Relaxed structures: R-3m TlErS2(0001) on P-4m2 AlInP2(100) [zincblende (110)]

10 cells of TlErS2(0001) on 6 of AlInP2(100), with [1-100] along [011]; the film is strained by +1.8% and −0.5% in the plane and −0.4% along its normal. The learned potential PET-MAD placed the film on the substrate, for up to three pairs of terminations. DFT then relaxed up to 6 Å on each side of the interface, with the rest of the substrate held and the rest of the film rigid, and the same atoms of each slab alone.

The interface (30 Al, 30 Er, 30 In, 60 P, 60 S and 30 Tl atoms), relaxed in r2SCAN+rVV10:
240
Lattice="3.9996 5.688 0 -15.9985 11.3759 0 0 0 56" pbc="T T F"
P -2.005 3.938 7.12
P 1.995 3.938 7.12
P -10.004 9.625 7.12
P -6.004 9.625 7.12
P -2.005 9.625 7.12
P -10.004 15.313 7.12
In -4.005 5.266 7.702
In -0.006 5.266 7.702
In -12.005 10.954 7.702
In -8.005 10.954 7.702
In -4.005 10.954 7.702
In -12.005 16.642 7.702
Al -1.999 2.82 9.209
Al -9.998 8.508 9.209
Al -5.999 8.508 9.209
Al -1.999 8.508 9.209
Al -13.998 14.196 9.209
Al -9.998 14.196 9.209
P 0 1.528 9.258
P -8 7.216 9.258
P -4 7.216 9.258
P 0 7.216 9.258
P -11.999 12.904 9.258
P -8 12.904 9.258
P -1.998 4.105 11.251
P 2.001 4.105 11.251
In -3.997 5.67 11.299
In 0.002 5.67 11.299
P -9.998 9.793 11.251
P -5.998 9.793 11.251
P -1.999 9.793 11.251
In -11.996 11.358 11.299
In -7.997 11.358 11.299
In -3.997 11.358 11.299
P -9.998 15.481 11.251
In -11.996 17.046 11.299
P 0 1.55 13.266
Al -2 2.844 13.266
Al 2 2.844 13.266
P -7.999 7.238 13.266
P -4 7.238 13.266
P 0 7.238 13.266
Al -9.999 8.532 13.266
Al -5.999 8.532 13.266
Al -2 8.532 13.266
P -11.999 12.925 13.266
P -7.999 12.925 13.266
Al -9.999 14.22 13.266
In 0 0 15.266
P -2 4.138 15.266
P 2 4.138 15.266
In -7.999 5.688 15.266
In -4 5.688 15.266
In 0 5.688 15.266
P -9.999 9.826 15.266
P -5.999 9.826 15.266
P -2 9.826 15.266
In -11.999 11.376 15.266
In -7.999 11.376 15.266
P -9.999 15.514 15.266
P 0 1.55 17.266
Al -2 2.844 17.266
Al 2 2.844 17.266
P -7.999 7.238 17.266
P -4 7.238 17.266
P 0 7.238 17.266
Al -9.999 8.532 17.266
Al -5.999 8.532 17.266
Al -2 8.532 17.266
P -11.999 12.925 17.266
P -7.999 12.925 17.266
Al -9.999 14.22 17.266
In 0 0 19.266
P -2 4.138 19.266
P 2 4.138 19.266
In -7.999 5.688 19.266
In -4 5.688 19.266
In 0 5.688 19.266
P -9.999 9.826 19.266
P -5.999 9.826 19.266
P -2 9.826 19.266
In -11.999 11.376 19.266
In -7.999 11.376 19.266
P -9.999 15.514 19.266
Al -1.992 2.819 21.232
Al -9.99 8.495 21.216
P 0.008 1.517 21.314
Al 1.997 2.847 21.277
P -7.985 7.21 21.297
P -3.98 7.236 21.287
P 0.007 7.201 21.311
Al -5.988 8.525 21.251
Al -1.976 8.534 21.251
P -12.008 12.899 21.295
P -8.009 12.91 21.279
Al -10.015 14.216 21.256
P -1.999 4.134 23.2
P -9.982 9.8 23.171
P -5.974 9.846 23.237
P -1.966 9.901 23.203
P 2.021 4.126 23.298
In -11.985 11.351 23.335
In -8.001 11.379 23.322
P -10.028 15.528 23.261
In -0.019 0.068 23.445
In -7.981 5.746 23.403
In 0.01 5.698 23.398
In -3.958 5.766 23.373
Al -10.013 13.814 24.867
Al -1.975 2.568 24.991
Al -9.98 8.283 24.974
Al -6.015 8.296 25.013
Al -1.974 8.395 24.997
Al -13.939 13.938 25.106
P -3.954 7.21 25.521
P -0.033 7.156 25.547
P -11.94 12.675 25.509
P -8.004 12.787 25.458
P 0.007 1.449 25.616
P -7.987 7.127 25.566
Tl -1.972 4.998 26.674
Tl -10.38 10.139 26.986
Tl -6.044 4.729 27.209
Tl -6.452 10.582 27.152
Tl 2.785 4.223 27.314
S -7.997 8.922 29.036
S -7.522 12.779 29.013
S -10.847 15.162 28.967
S 2.005 6.024 29.124
S -4.845 6.478 29.085
S -1.218 8.326 29.142
S -4.312 10.539 29.079
S -11.168 11.171 29.14
S -14.372 13.514 29.108
S -1.556 4.338 29.212
Er -2.936 2.431 30.549
Er -9.296 6.999 30.498
Er -5.725 8.641 30.501
Er -12.532 9.207 30.459
Er -15.653 11.583 30.495
Er -12.128 13.323 30.516
Er 0.724 4.142 30.632
Er -2.52 6.434 30.555
Er -8.852 10.968 30.582
Er -6.096 4.67 30.704
S -13.38 11.325 31.94
S -0.642 2.241 32.028
S -0.248 6.263 32.044
S -7.052 6.825 32.025
S -3.502 8.47 32.04
S -10.252 9.06 31.966
S -6.572 10.765 31.985
S -9.824 13.075 31.971
S -12.973 15.369 32.044
S -3.81 4.516 32.071
Tl -1.536 4.354 34.274
Tl 2.064 6.061 34.274
Tl -4.735 6.629 34.274
Tl -1.136 8.336 34.274
Tl -7.935 8.904 34.274
Tl -4.335 10.611 34.274
Tl -11.135 11.18 34.274
Tl -7.535 12.886 34.274
Tl -14.334 13.455 34.274
Tl -10.735 15.161 34.274
S -2.879 2.446 36.528
S 0.721 4.152 36.528
S -6.078 4.721 36.528
S -2.479 6.427 36.528
S -9.278 6.996 36.528
S -5.678 8.702 36.528
S -12.478 9.271 36.528
S -8.878 10.977 36.528
S -15.678 11.546 36.528
S -12.078 13.253 36.528
Er -0.605 2.264 37.993
Er -3.804 4.539 37.993
Er -0.205 6.246 37.993
Er -7.004 6.815 37.993
Er -3.404 8.521 37.993
Er -10.204 9.09 37.993
Er -6.604 10.796 37.993
Er -13.403 11.365 37.993
Er -9.804 13.071 37.993
Er -13.003 15.347 37.993
S -1.531 4.356 39.463
S 2.068 6.062 39.463
S -4.731 6.631 39.463
S -1.131 8.338 39.463
S -7.931 8.907 39.463
S -4.331 10.613 39.463
S -11.13 11.182 39.463
S -7.531 12.888 39.463
S -14.33 13.457 39.463
S -10.73 15.163 39.463
Tl -2.869 2.458 41.715
Tl 0.731 4.165 41.715
Tl -6.069 4.733 41.715
Tl -2.469 6.44 41.715
Tl -9.268 7.008 41.715
Tl -5.669 8.715 41.715
Tl -12.468 9.284 41.715
Tl -8.868 10.99 41.715
Tl -15.668 11.559 41.715
Tl -12.068 13.265 41.715
S -0.561 2.32 43.979
S -3.761 4.595 43.979
S -0.21 6.232 43.954
S -6.96 6.87 43.979
S -3.41 8.507 43.954
S -10.16 9.145 43.979
S -6.61 10.782 43.954
S -13.36 11.421 43.979
S -9.809 13.057 43.954
S -13.009 15.332 43.954
Er 2.1 6.099 45.426
Er -1.099 8.374 45.426
Er -4.299 10.649 45.426
Er -7.499 12.925 45.426
Er -10.698 15.2 45.426
Er -1.521 4.363 45.523
Er -4.721 6.638 45.523
Er -7.92 8.913 45.523
Er -11.12 11.188 45.523
Er -14.32 13.464 45.523
S -2.858 2.457 46.942
S -6.058 4.732 46.942
S -9.258 7.008 46.942
S -12.457 9.283 46.942
S -15.657 11.558 46.942
S 0.796 4.242 47.011
S -2.404 6.518 47.011
S -5.604 8.793 47.011
S -8.803 11.068 47.011
S -12.003 13.343 47.011
Tl -0.085 6.394 48.866
Tl -3.284 8.67 48.866
Tl -6.484 10.945 48.866
Tl -9.684 13.22 48.866
Tl -12.883 15.495 48.866

The strained slab of R-3m TlErS2(0001) alone (30 Er, 60 S and 30 Tl atoms), relaxed in r2SCAN+rVV10:
120
Lattice="3.9996 5.688 0 -15.9985 11.3759 0 0 0 35.84" pbc="T T F"
Tl -5.964 4.753 7.098
Tl -0.297 6.156 7.191
Tl -10.354 9.161 7.182
Tl -6.567 10.726 7.185
Tl -12.957 15.171 7.189
S 2.018 5.982 9.037
S -7.963 8.881 9.02
S -4.327 10.551 9.044
S -7.517 12.827 9.033
S -1.543 4.331 9.067
S -4.804 6.515 9.084
S -1.178 8.305 9.052
S -11.145 11.102 9.083
S -14.337 13.435 9.09
S -10.771 15.099 9.075
Er -2.856 2.424 10.491
Er 0.715 4.111 10.549
Er -2.494 6.375 10.502
Er -9.274 6.961 10.534
Er -5.671 8.639 10.492
Er -12.505 9.257 10.517
Er -8.903 10.951 10.544
Er -15.659 11.523 10.49
Er -12.086 13.234 10.519
Er -6.07 4.685 10.646
S -0.623 2.22 11.995
S -3.791 4.49 12.017
S -0.215 6.255 11.982
S -7.012 6.798 12.011
S -3.438 8.468 11.999
S -10.199 9.044 11.988
S -6.581 10.754 11.962
S -13.408 11.322 11.998
S -9.788 13.034 12.003
S -12.99 15.33 12.012
Tl -1.516 4.335 14.249
Tl 2.083 6.041 14.249
Tl -4.716 6.61 14.249
Tl -1.116 8.316 14.249
Tl -7.916 8.885 14.249
Tl -4.316 10.592 14.249
Tl -11.115 11.16 14.249
Tl -7.516 12.867 14.249
Tl -14.315 13.436 14.249
Tl -10.715 15.142 14.249
S -2.859 2.426 16.503
S 0.74 4.133 16.503
S -6.059 4.701 16.503
S -2.459 6.408 16.503
S -9.259 6.977 16.503
S -5.659 8.683 16.503
S -12.458 9.252 16.503
S -8.859 10.958 16.503
S -15.658 11.527 16.503
S -12.058 13.233 16.503
Er -0.585 2.245 17.969
Er -3.785 4.52 17.969
Er -0.185 6.227 17.969
Er -6.984 6.795 17.969
Er -3.385 8.502 17.969
Er -10.184 9.07 17.969
Er -6.585 10.777 17.969
Er -13.384 11.346 17.969
Er -9.784 13.052 17.969
Er -12.984 15.327 17.969
S -1.512 4.337 19.439
S 2.088 6.043 19.439
S -4.711 6.612 19.439
S -1.112 8.319 19.439
S -7.911 8.887 19.439
S -4.311 10.594 19.439
S -11.111 11.162 19.439
S -7.511 12.869 19.439
S -14.31 13.438 19.439
S -10.711 15.144 19.439
Tl -2.849 2.439 21.691
Tl 0.75 4.145 21.691
Tl -6.049 4.714 21.691
Tl -2.449 6.42 21.691
Tl -9.249 6.989 21.691
Tl -5.649 8.696 21.691
Tl -12.448 9.264 21.691
Tl -8.849 10.971 21.691
Tl -15.648 11.54 21.691
Tl -12.049 13.246 21.691
S -0.191 6.213 23.929
S -3.39 8.488 23.929
S -6.59 10.763 23.929
S -9.79 13.038 23.929
S -12.99 15.313 23.929
S -0.542 2.301 23.954
S -3.741 4.576 23.954
S -6.941 6.851 23.954
S -10.141 9.126 23.954
S -13.34 11.401 23.954
Er 2.12 6.08 25.401
Er -1.08 8.355 25.401
Er -4.279 10.63 25.401
Er -7.479 12.905 25.401
Er -10.679 15.181 25.401
Er -1.501 4.344 25.499
Er -4.701 6.619 25.499
Er -7.901 8.894 25.499
Er -11.1 11.169 25.499
Er -14.3 13.444 25.499
S -2.839 2.438 26.917
S -6.038 4.713 26.917
S -9.238 6.989 26.917
S -12.438 9.264 26.917
S -15.638 11.539 26.917
S 0.815 4.223 26.987
S -2.385 6.498 26.987
S -5.584 8.774 26.987
S -8.784 11.049 26.987
S -11.984 13.324 26.987
Tl -0.065 6.375 28.841
Tl -3.265 8.65 28.841
Tl -6.465 10.926 28.841
Tl -9.664 13.201 28.841
Tl -12.864 15.476 28.841

The interface (30 Al, 30 Er, 30 In, 60 P, 60 S and 30 Tl atoms), relaxed in r2SCAN+rVV10:
240
Lattice="3.9996 5.688 0 -15.9985 11.3759 0 0 0 56" pbc="T T F"
P -0.003 1.447 6.601
P -8.002 7.135 6.601
P -4.002 7.135 6.601
P -0.003 7.135 6.601
P -12.002 12.823 6.601
P -8.002 12.823 6.601
Al -2.002 2.474 7.275
Al -10.001 8.162 7.275
Al -6.002 8.162 7.275
Al -2.002 8.162 7.275
Al -14.001 13.85 7.275
Al -10.001 13.85 7.275
In 0.002 0.021 8.726
In -7.998 5.709 8.726
In -3.998 5.709 8.726
In 0.002 5.709 8.726
In -11.997 11.397 8.726
In -7.998 11.397 8.726
P -2 4.163 8.893
P 2 4.163 8.893
P -9.999 9.851 8.893
P -5.999 9.851 8.893
P -2 9.851 8.893
P -9.999 15.539 8.893
P 0.001 1.526 10.813
P -7.998 7.214 10.813
P -3.999 7.214 10.813
P 0.001 7.214 10.813
P -11.998 12.902 10.813
P -7.998 12.902 10.813
Al -1.999 2.829 10.87
Al -9.998 8.517 10.87
Al -5.998 8.517 10.87
Al -1.998 8.517 10.87
Al -13.997 14.204 10.87
Al -9.998 14.204 10.87
In 0 0 12.842
P -2 4.138 12.842
P 2 4.138 12.842
In -7.999 5.688 12.842
In -4 5.688 12.842
In 0 5.688 12.842
P -9.999 9.826 12.842
P -5.999 9.826 12.842
P -2 9.826 12.842
In -11.999 11.376 12.842
In -7.999 11.376 12.842
P -9.999 15.514 12.842
P 0 1.55 14.842
Al -2 2.844 14.842
Al 2 2.844 14.842
P -7.999 7.238 14.842
P -4 7.238 14.842
P 0 7.238 14.842
Al -9.999 8.532 14.842
Al -5.999 8.532 14.842
Al -2 8.532 14.842
P -11.999 12.925 14.842
P -7.999 12.925 14.842
Al -9.999 14.22 14.842
In 0 0 16.842
P -2 4.138 16.842
P 2 4.138 16.842
In -7.999 5.688 16.842
In -4 5.688 16.842
In 0 5.688 16.842
P -9.999 9.826 16.842
P -5.999 9.826 16.842
P -2 9.826 16.842
In -11.999 11.376 16.842
In -7.999 11.376 16.842
P -9.999 15.514 16.842
P 0 1.55 18.841
Al -2 2.844 18.841
Al 2 2.844 18.841
P -7.999 7.238 18.841
P -4 7.238 18.841
P 0 7.238 18.841
Al -9.999 8.532 18.841
Al -5.999 8.532 18.841
Al -2 8.532 18.841
P -11.999 12.925 18.841
P -7.999 12.925 18.841
Al -9.999 14.22 18.841
P -2 4.13 20.845
In -4.003 5.684 20.826
In 0.015 5.673 20.821
P -2.007 9.817 20.839
In -11.996 11.366 20.822
In -7.995 11.375 20.84
P -10.005 15.51 20.821
In -0.004 0.007 20.854
P 2.005 4.115 20.86
In -8.008 5.696 20.853
P -9.995 9.804 20.863
P -6.001 9.804 20.869
P 0.038 7.233 22.843
P -3.997 7.257 22.849
Al -1.966 8.513 22.842
P -12.013 12.946 22.831
Al -10.019 14.238 22.832
P 0.004 1.551 22.887
Al -1.974 2.867 22.88
Al 1.993 2.877 22.922
P -7.996 7.234 22.908
Al -9.997 8.549 22.917
Al -6.002 8.558 22.93
P -8.002 12.939 22.872
In -3.978 5.322 24.412
In -12.023 11.029 24.411
In 0.049 5.322 24.451
In -7.986 11.018 24.477
In -3.989 10.991 24.52
In -12.055 16.786 24.616
P -1.955 9.606 24.916
P -10.041 15.358 24.881
P 1.992 3.928 25.045
P -1.968 3.993 24.956
P -6.004 9.638 25.045
P -10.02 9.697 24.989
Tl -3.583 2.897 27.637
Tl -0.172 0.743 27.737
Tl -6.756 5.362 27.831
Tl -9.745 7.526 27.751
Tl -12.857 9.752 27.811
S -1.103 2.811 29.506
S -4.342 5.118 29.536
S -13.894 11.958 29.55
S 2.565 4.629 29.576
S -0.69 6.847 29.649
S -7.507 7.448 29.695
S -3.876 9.177 29.662
S -10.608 9.66 29.675
S -7.046 11.441 29.707
S -10.229 13.702 29.659
Er 1.208 2.716 31.001
Er -2.004 4.962 31.002
Er -11.572 11.824 31.048
Er 1.586 6.655 31.072
Er -5.179 7.257 31.064
Er -1.611 8.926 31.093
Er -8.36 9.566 31.137
Er -7.986 13.505 31.146
Er -11.201 15.775 31.082
Er -4.801 11.23 31.163
S -0.107 0.846 32.524
S -3.301 3.095 32.525
S 0.251 4.749 32.495
S -2.929 7.01 32.525
S -12.553 13.885 32.508
S -6.479 5.37 32.573
S -9.7 7.662 32.629
S -6.099 9.309 32.596
S -12.911 9.964 32.554
S -9.35 11.626 32.588
Tl -1.03 2.916 34.789
Tl 2.57 4.622 34.789
Tl -4.229 5.191 34.789
Tl -0.63 6.898 34.789
Tl -7.429 7.466 34.789
Tl -3.829 9.173 34.789
Tl -10.629 9.742 34.789
Tl -7.029 11.448 34.789
Tl -13.829 12.017 34.789
Tl -10.229 13.723 34.789
S 1.227 2.714 37.043
S -1.973 4.989 37.043
S 1.627 6.695 37.043
S -5.173 7.264 37.043
S -1.573 8.971 37.043
S -8.372 9.539 37.043
S -4.773 11.246 37.043
S -11.572 11.815 37.043
S -7.972 13.521 37.043
S -11.172 15.796 37.043
Er -0.099 0.826 38.508
Er -3.298 3.101 38.508
Er 0.301 4.808 38.508
Er -6.498 5.377 38.508
Er -2.898 7.083 38.508
Er -9.698 7.652 38.508
Er -6.098 9.358 38.508
Er -12.897 9.927 38.508
Er -9.298 11.633 38.508
Er -12.497 13.908 38.508
S -1.025 2.918 39.978
S 2.574 4.624 39.978
S -4.225 5.193 39.978
S -0.625 6.9 39.978
S -7.425 7.468 39.978
S -3.825 9.175 39.978
S -10.624 9.744 39.978
S -7.025 11.45 39.978
S -13.824 12.019 39.978
S -10.225 13.725 39.978
Tl 1.237 2.726 42.23
Tl -1.963 5.002 42.23
Tl 1.637 6.708 42.23
Tl -5.163 7.277 42.23
Tl -1.563 8.983 42.23
Tl -8.362 9.552 42.23
Tl -4.763 11.258 42.23
Tl -11.562 11.827 42.23
Tl -7.963 13.534 42.23
Tl -11.162 15.809 42.23
S -0.104 0.812 44.469
S -3.304 3.087 44.469
S 0.345 4.863 44.494
S -6.504 5.362 44.469
S -2.855 7.139 44.494
S -9.704 7.638 44.469
S -6.055 9.414 44.494
S -12.903 9.913 44.469
S -9.254 11.689 44.494
S -12.454 13.964 44.494
Er -0.993 2.955 45.941
Er -4.193 5.23 45.941
Er -7.393 7.505 45.941
Er -10.592 9.78 45.941
Er -13.792 12.055 45.941
Er 2.585 4.631 46.038
Er -0.615 6.907 46.038
Er -3.815 9.182 46.038
Er -7.014 11.457 46.038
Er -10.214 13.732 46.038
S 1.247 2.726 47.457
S -1.952 5.001 47.457
S 1.701 6.786 47.526
S -5.152 7.276 47.457
S -1.498 9.061 47.526
S -8.352 9.551 47.457
S -4.698 11.336 47.526
S -11.552 11.826 47.457
S -7.898 13.611 47.526
S -11.097 15.887 47.526
Tl 0.021 0.975 49.381
Tl -3.178 3.25 49.381
Tl -6.378 5.525 49.381
Tl -9.578 7.8 49.381
Tl -12.778 10.076 49.381
